Relaxed structures: Fm-3m YP(100) on P3121 IrGe4(10-10)

6 cells of YP(100) on 2 of IrGe4(10-10), with [011] along [0001]; the film is strained by +3.2% and −3.0% in the plane and +0.2% along its normal. The learned potential PET-MAD placed the film on the substrate, for up to three pairs of terminations. DFT then relaxed up to 6 Å on each side of the interface, with the rest of the substrate held and the rest of the film rigid, and the same atoms of each slab alone.

The interface (72 Ge, 18 Ir, 30 P and 30 Y atoms), relaxed in r2SCAN+rVV10:
150
Lattice="0 7.7792 0 -12.4121 0 0 0 0 43.2" pbc="T T F"
Ge -6.823 4.227 7.246
Ge -0.617 4.227 7.246
Ge -9.456 4.333 7.414
Ge -3.25 4.333 7.414
Ge -9.106 6.832 7.736
Ge -2.9 6.832 7.736
Ge -6.7 6.53 8.11
Ge -0.494 6.53 8.11
Ir -11.281 2.76 8.205
Ir -5.075 2.76 8.205
Ge -9.196 1.453 8.372
Ge -2.99 1.453 8.372
Ge -11.604 0.586 9.297
Ge -5.398 0.586 9.297
Ge -7.305 2.841 9.43
Ge -1.099 2.841 9.43
Ir -8.275 5.186 9.75
Ir -2.069 5.186 9.75
Ge -10.448 3.998 10.107
Ge -4.242 3.998 10.107
Ge -9.241 7.383 10.508
Ge -3.035 7.383 10.508
Ge -12.256 5.609 10.787
Ge -6.05 5.609 10.787
Ge -7.476 1.234 11.365
Ge -1.27 1.234 11.365
Ir -11.45 0.015 11.75
Ir -5.244 0.015 11.75
Ge -10.258 2.247 12.008
Ge -4.051 2.247 12.008
Ge -8.479 4.818 12.234
Ge -2.273 4.818 12.234
Ge -12.178 3.89 13.013
Ge -5.972 3.89 13.013
Ir -8.172 2.593 13.418
Ir -1.966 2.593 13.418
Ge -10.027 6.483 13.418
Ge -6.674 6.483 13.418
Ge -3.821 6.483 13.418
Ge -0.468 6.483 13.418
Ge -12.178 1.296 13.824
Ge -5.972 1.296 13.824
Ge -8.512 0.387 14.596
Ge -2.306 0.387 14.596
Ge -10.239 2.98 14.827
Ge -4.033 2.98 14.827
Ir -11.429 5.186 15.121
Ir -5.223 5.186 15.121
Ge -7.399 3.89 15.484
Ge -1.193 3.89 15.484
Ge -12.279 7.392 16.004
Ge -6.073 7.392 16.004
Ge -9.176 5.573 16.207
Ge -2.97 5.573 16.207
Ge -10.502 1.296 16.727
Ge -4.296 1.296 16.727
Ir -8.326 0 17.09
Ir -2.12 0 17.09
Ge -7.122 2.224 17.386
Ge -0.92 2.216 17.382
Ge -11.616 4.812 17.628
Ge -5.36 4.825 17.605
Ge -9.038 3.803 18.368
Ge -2.813 3.9 18.371
Ir -11.295 2.604 18.806
Ir -5.028 2.618 18.784
Ge -9.8 6.443 18.776
Ge -6.891 6.5 18.758
Ge -0.723 6.496 18.799
Ge -3.547 6.548 18.867
Ge -9.102 1.26 19.175
Ge -2.806 1.351 19.237
Ge -5.317 0.357 19.942
Ge -11.594 0.36 19.95
Ge -6.976 3.057 20.249
Ge -0.908 3.007 20.335
Ir -8.312 5.121 20.372
Ir -2.119 5.22 20.485
Ge -10.528 3.968 20.84
Ge -4.335 4.074 20.823
Ge -6.178 5.662 21.458
Ge -9.209 6.98 21.528
Ge -12.363 5.644 21.554
Ge -7.628 1.134 21.707
Ge -2.991 7.194 21.849
Ge -1.083 1.136 22.12
Ir -11.309 7.741 22.402
Ir -5.364 7.753 22.444
Ge -9.998 2.173 22.483
Ge -5.214 2.444 22.48
P -1.642 3.311 24.529
Y -7.841 5.337 24.502
Y -3.682 5.326 24.538
P -9.987 7.253 24.49
P -9.914 3.349 24.582
P -5.776 3.397 24.592
Y -12.049 5.318 24.634
Y -7.789 1.389 24.698
P -5.764 7.247 24.736
P -1.683 7.199 24.698
Y -3.633 1.346 24.753
Y -12.052 1.437 24.831
P -11.98 5.267 27.421
P -7.866 5.269 27.351
P -3.721 5.258 27.407
Y -9.931 7.212 27.445
P -11.984 1.379 27.528
P -7.854 1.385 27.458
P -3.714 1.39 27.494
Y -9.909 3.317 27.467
Y -5.769 3.327 27.47
Y -1.661 3.338 27.463
Y -5.782 7.212 27.455
Y -1.659 7.201 27.488
Y -11.99 1.378 30.284
Y -7.853 1.378 30.284
Y -3.715 1.378 30.284
P -9.921 3.323 30.284
P -5.784 3.323 30.284
P -1.647 3.323 30.284
Y -11.99 5.268 30.284
Y -7.853 5.268 30.284
Y -3.715 5.268 30.284
P -9.921 7.212 30.284
P -5.784 7.212 30.284
P -1.647 7.212 30.284
P -11.993 1.38 33.1
P -7.856 1.38 33.1
P -3.719 1.38 33.1
Y -9.922 3.326 33.128
Y -5.784 3.326 33.128
Y -1.647 3.326 33.128
P -11.993 5.27 33.1
P -7.856 5.27 33.1
P -3.719 5.27 33.1
Y -9.922 7.215 33.128
Y -5.784 7.215 33.128
Y -1.647 7.215 33.128
Y -11.991 1.383 35.853
Y -7.853 1.383 35.853
Y -3.716 1.383 35.853
Y -11.991 5.273 35.853
Y -7.853 5.273 35.853
Y -3.716 5.273 35.853
P -9.922 3.327 35.973
P -5.784 3.327 35.973
P -1.647 3.327 35.973
P -9.922 7.216 35.973
P -5.784 7.216 35.973
P -1.647 7.216 35.973

The strained slab of Fm-3m YP(100) alone (30 P and 30 Y atoms), relaxed in r2SCAN+rVV10:
60
Lattice="0 7.7792 0 -12.4121 0 0 0 0 25.6" pbc="T T F"
P -9.889 3.324 7.11
P -5.751 3.324 7.11
P -1.614 3.324 7.11
P -9.889 7.213 7.11
P -5.751 7.213 7.11
P -1.614 7.213 7.11
Y -11.957 1.38 7.23
Y -7.82 1.38 7.23
Y -3.682 1.38 7.23
Y -11.957 5.27 7.23
Y -7.82 5.27 7.23
Y -3.682 5.27 7.23
P -11.96 1.377 9.983
P -7.823 1.377 9.983
P -3.685 1.377 9.983
Y -9.889 3.322 9.955
Y -5.752 3.322 9.955
Y -1.614 3.322 9.955
P -11.96 5.267 9.983
P -7.823 5.267 9.983
P -3.685 5.267 9.983
Y -9.889 7.212 9.955
Y -5.752 7.212 9.955
Y -1.614 7.212 9.955
Y -11.956 1.375 12.8
Y -7.818 1.375 12.8
Y -3.681 1.375 12.8
P -9.887 3.32 12.8
P -5.75 3.32 12.8
P -1.612 3.32 12.8
Y -11.956 5.265 12.8
Y -7.818 5.265 12.8
Y -3.681 5.265 12.8
P -9.887 7.21 12.8
P -5.75 7.21 12.8
P -1.612 7.21 12.8
P -11.959 1.378 15.617
P -7.822 1.378 15.617
P -3.684 1.378 15.617
Y -9.887 3.323 15.645
Y -5.75 3.323 15.645
Y -1.612 3.323 15.645
P -11.959 5.267 15.617
P -7.822 5.267 15.617
P -3.684 5.267 15.617
Y -9.887 7.213 15.645
Y -5.75 7.213 15.645
Y -1.612 7.213 15.645
Y -11.956 1.381 18.37
Y -7.819 1.381 18.37
Y -3.681 1.381 18.37
Y -11.956 5.27 18.37
Y -7.819 5.27 18.37
Y -3.681 5.27 18.37
P -9.887 3.324 18.49
P -5.75 3.324 18.49
P -1.612 3.324 18.49
P -9.887 7.214 18.49
P -5.75 7.214 18.49
P -1.612 7.214 18.49

The interface (72 Ge, 18 Ir, 30 P and 30 Y atoms), relaxed in r2SCAN+rVV10:
150
Lattice="0 7.7792 0 -12.4121 0 0 0 0 43.2" pbc="T T F"
Ge -7.006 3.224 7.297
Ge -0.8 3.224 7.297
Ir -8.47 5.115 7.598
Ir -2.264 5.115 7.598
Ge -10.7 3.984 7.737
Ge -4.494 3.984 7.737
Ge -6.228 5.949 8.127
Ge -0.022 5.949 8.127
Ge -9.36 7.296 8.209
Ge -3.154 7.296 8.209
Ge -7.419 1.209 8.812
Ge -1.212 1.209 8.812
Ir -11.484 0.003 9.43
Ir -5.278 0.003 9.43
Ge -10.161 2.11 9.481
Ge -3.954 2.11 9.481
Ge -8.5 4.819 9.955
Ge -2.293 4.819 9.955
Ge -12.121 3.909 10.492
Ge -5.915 3.909 10.492
Ir -8.157 2.589 10.989
Ir -1.951 2.589 10.989
Ge -6.717 6.441 10.985
Ge -0.511 6.441 10.985
Ge -10.027 6.512 11.03
Ge -3.821 6.512 11.03
Ge -12.162 1.366 11.419
Ge -5.956 1.366 11.419
Ge -8.467 0.386 12.158
Ge -2.261 0.386 12.158
Ge -10.239 2.98 12.385
Ge -4.033 2.98 12.385
Ir -11.429 5.186 12.68
Ir -5.223 5.186 12.68
Ge -7.399 3.89 13.043
Ge -1.193 3.89 13.043
Ge -12.279 7.392 13.563
Ge -6.073 7.392 13.563
Ge -9.176 5.573 13.765
Ge -2.97 5.573 13.765
Ge -10.502 1.296 14.285
Ge -4.296 1.296 14.285
Ir -8.326 0 14.648
Ir -2.12 0 14.648
Ge -7.136 2.206 14.943
Ge -0.93 2.206 14.943
Ge -11.615 4.799 15.174
Ge -5.409 4.799 15.174
Ge -9.075 3.89 15.946
Ge -2.869 3.89 15.946
Ir -11.275 2.593 16.351
Ir -5.069 2.593 16.351
Ge -9.777 6.483 16.351
Ge -6.923 6.483 16.351
Ge -3.571 6.483 16.351
Ge -0.717 6.483 16.351
Ge -9.075 1.296 16.756
Ge -2.869 1.296 16.756
Ge -11.606 0.362 17.459
Ge -5.343 0.368 17.58
Ge -7.144 2.938 17.736
Ge -0.955 2.949 17.734
Ir -8.341 5.149 18.017
Ir -2.138 5.167 18.058
Ge -10.491 3.832 18.421
Ge -4.321 3.862 18.529
Ge -9.116 7.381 18.934
Ge -12.268 5.536 19.047
Ge -6.073 5.631 19
Ge -2.935 7.383 19.048
Ge -7.314 1.26 19.635
Ge -1.154 1.332 19.678
Ir -11.443 7.735 19.886
Ir -5.204 7.741 20.151
Ge -10.141 2.194 20.322
Ge -8.321 4.632 20.473
Ge -2.129 4.759 20.548
Ge -4.013 2.434 20.777
Ge -11.973 3.902 21.349
Ge -10.061 6.245 21.367
Ge -6.701 6.229 21.623
Ir -8.025 2.438 21.679
Ge -3.745 6.365 21.681
Ge -0.416 6.46 21.657
Ir -1.688 2.608 21.771
Ge -11.897 1.241 21.994
Ge -5.923 1.087 22.249
Ge -5.895 3.811 22.259
Ge -8.777 0.248 22.503
Ge -2.146 0.341 22.572
P -1.357 3.976 24.272
P -5.448 0.152 24.519
P -9.559 4.017 24.501
Y -11.632 5.92 24.497
Y -3.369 2.103 24.649
P -5.416 3.998 24.628
Y -3.355 5.971 24.647
P -9.539 0.109 24.715
Y -11.655 2.126 24.664
Y -7.55 2.117 24.734
Y -7.494 5.922 24.662
P -1.297 0.096 24.77
P -11.659 2.06 27.436
P -3.382 2.077 27.432
Y -9.599 4.022 27.436
Y -1.308 4.003 27.426
P -11.666 5.94 27.367
P -3.397 5.95 27.417
P -7.503 5.959 27.424
Y -9.585 0.12 27.493
Y -5.451 0.14 27.463
Y -1.323 0.114 27.491
P -7.522 2.077 27.476
Y -5.447 4.012 27.485
P -9.589 0.12 30.271
P -5.451 0.12 30.271
P -1.314 0.12 30.271
Y -11.657 2.065 30.271
Y -7.52 2.065 30.271
Y -3.383 2.065 30.271
P -9.589 4.01 30.271
P -5.451 4.01 30.271
P -1.314 4.01 30.271
Y -11.657 5.955 30.271
Y -7.52 5.955 30.271
Y -3.383 5.955 30.271
Y -9.589 0.124 33.116
Y -5.452 0.124 33.116
Y -1.314 0.124 33.116
P -11.661 2.068 33.087
P -7.523 2.068 33.087
P -3.386 2.068 33.087
Y -9.589 4.013 33.116
Y -5.452 4.013 33.116
Y -1.314 4.013 33.116
P -11.661 5.957 33.087
P -7.523 5.957 33.087
P -3.386 5.957 33.087
Y -11.658 2.071 35.84
Y -7.52 2.071 35.84
Y -3.383 2.071 35.84
Y -11.658 5.96 35.84
Y -7.52 5.96 35.84
Y -3.383 5.96 35.84
P -9.589 0.124 35.96
P -5.451 0.124 35.96
P -1.314 0.124 35.96
P -9.589 4.014 35.96
P -5.451 4.014 35.96
P -1.314 4.014 35.96

The interface (72 Ge, 18 Ir, 30 P and 30 Y atoms), relaxed in r2SCAN+rVV10:
150
Lattice="0 7.7792 0 -12.4121 0 0 0 0 43.2" pbc="T T F"
Ge -9.358 6.89 7.13
Ge -3.152 6.89 7.13
Ge -7.456 0.777 7.791
Ge -1.25 0.777 7.791
Ir -11.379 0.029 8.191
Ir -5.173 0.029 8.191
Ge -10.202 2.138 8.254
Ge -3.996 2.138 8.254
Ge -8.488 4.843 8.513
Ge -2.282 4.843 8.513
Ge -12.123 3.836 9.076
Ge -5.917 3.836 9.076
Ge -6.606 6.295 9.482
Ge -0.4 6.295 9.482
Ir -8.137 2.568 9.597
Ir -1.931 2.568 9.597
Ge -9.956 6.505 9.781
Ge -3.75 6.505 9.781
Ge -12.147 1.324 10.168
Ge -5.941 1.324 10.168
Ge -8.465 0.422 10.87
Ge -2.259 0.422 10.87
Ge -10.243 2.972 11.037
Ge -4.037 2.972 11.037
Ir -11.414 5.179 11.36
Ir -5.208 5.179 11.36
Ge -7.369 3.873 11.659
Ge -1.163 3.873 11.659
Ge -12.304 7.388 12.171
Ge -6.098 7.388 12.171
Ge -9.157 5.532 12.475
Ge -2.951 5.532 12.475
Ge -10.502 1.296 12.967
Ge -4.296 1.296 12.967
Ir -8.326 0 13.33
Ir -2.12 0 13.33
Ge -7.136 2.206 13.624
Ge -0.93 2.206 13.624
Ge -11.615 4.799 13.855
Ge -5.409 4.799 13.855
Ge -9.075 3.89 14.627
Ge -2.869 3.89 14.627
Ir -11.275 2.593 15.033
Ir -5.069 2.593 15.033
Ge -9.777 6.483 15.033
Ge -6.923 6.483 15.033
Ge -3.571 6.483 15.033
Ge -0.717 6.483 15.033
Ge -9.075 1.296 15.438
Ge -2.869 1.296 15.438
Ge -11.615 0.387 16.21
Ge -5.409 0.387 16.21
Ge -7.136 2.98 16.441
Ge -0.93 2.98 16.441
Ir -8.326 5.186 16.736
Ir -2.12 5.186 16.736
Ge -10.502 3.89 17.099
Ge -4.296 3.89 17.099
Ge -9.157 7.433 17.596
Ge -2.957 7.425 17.596
Ge -12.277 5.566 17.848
Ge -6.088 5.595 17.883
Ge -1.161 1.285 18.349
Ge -7.376 1.317 18.387
Ir -11.418 0.021 18.701
Ir -5.229 0.039 18.707
Ge -10.238 2.225 19.023
Ge -3.985 2.226 18.992
Ge -8.492 4.76 19.212
Ge -2.21 4.833 19.224
Ge -12.093 3.803 19.851
Ge -5.828 4.006 19.986
Ge -9.987 6.511 20.273
Ge -3.816 6.513 20.312
Ir -1.913 2.597 20.387
Ir -8.142 2.595 20.451
Ge -0.437 6.511 20.547
Ge -6.533 6.67 20.695
Ge -5.869 1.425 20.898
Ge -12.128 1.24 20.964
Ge -8.443 0.282 21.569
Ge -2.414 0.385 21.57
Ge -3.975 2.966 21.881
Ir -11.337 5.035 21.879
Ge -10.144 2.873 22.04
Ge -7.304 4.081 22.224
Ir -5.04 5.232 22.202
Ge -1.089 3.919 22.312
Ge -2.59 5.884 22.708
Ge -9.198 5.802 22.786
P -9.694 2.244 24.589
P -1.414 2.288 24.624
P -5.578 6.092 24.561
Y -11.803 0.31 24.681
Y -7.62 0.298 24.741
Y -3.543 0.317 24.706
P -5.617 2.179 24.83
Y -11.735 4.206 24.805
Y -3.587 4.099 24.906
P -1.49 6.14 24.873
Y -7.56 4.178 25.009
P -9.709 6.157 24.996
P -11.79 0.318 27.514
P -7.653 0.305 27.573
P -3.497 0.32 27.568
Y -5.572 2.23 27.636
Y -9.727 2.253 27.606
Y -1.43 2.266 27.591
P -11.779 4.205 27.616
P -3.517 4.195 27.638
Y -5.558 6.153 27.601
Y -1.459 6.155 27.644
P -7.643 4.191 27.69
Y -9.715 6.156 27.703
Y -11.785 0.309 30.445
Y -7.647 0.309 30.445
Y -3.51 0.309 30.445
P -9.716 2.254 30.445
P -5.579 2.254 30.445
P -1.441 2.254 30.445
Y -11.785 4.199 30.445
Y -7.647 4.199 30.445
Y -3.51 4.199 30.445
P -9.716 6.144 30.445
P -5.579 6.144 30.445
P -1.441 6.144 30.445
P -11.788 0.312 33.261
P -7.651 0.312 33.261
P -3.513 0.312 33.261
Y -9.716 2.257 33.29
Y -5.579 2.257 33.29
Y -1.442 2.257 33.29
P -11.788 4.201 33.261
P -7.651 4.201 33.261
P -3.513 4.201 33.261
Y -9.716 6.147 33.29
Y -5.579 6.147 33.29
Y -1.442 6.147 33.29
Y -11.785 0.315 36.014
Y -7.648 0.315 36.014
Y -3.51 0.315 36.014
Y -11.785 4.204 36.014
Y -7.648 4.204 36.014
Y -3.51 4.204 36.014
P -9.716 2.258 36.134
P -5.579 2.258 36.134
P -1.441 2.258 36.134
P -9.716 6.148 36.134
P -5.579 6.148 36.134
P -1.441 6.148 36.134
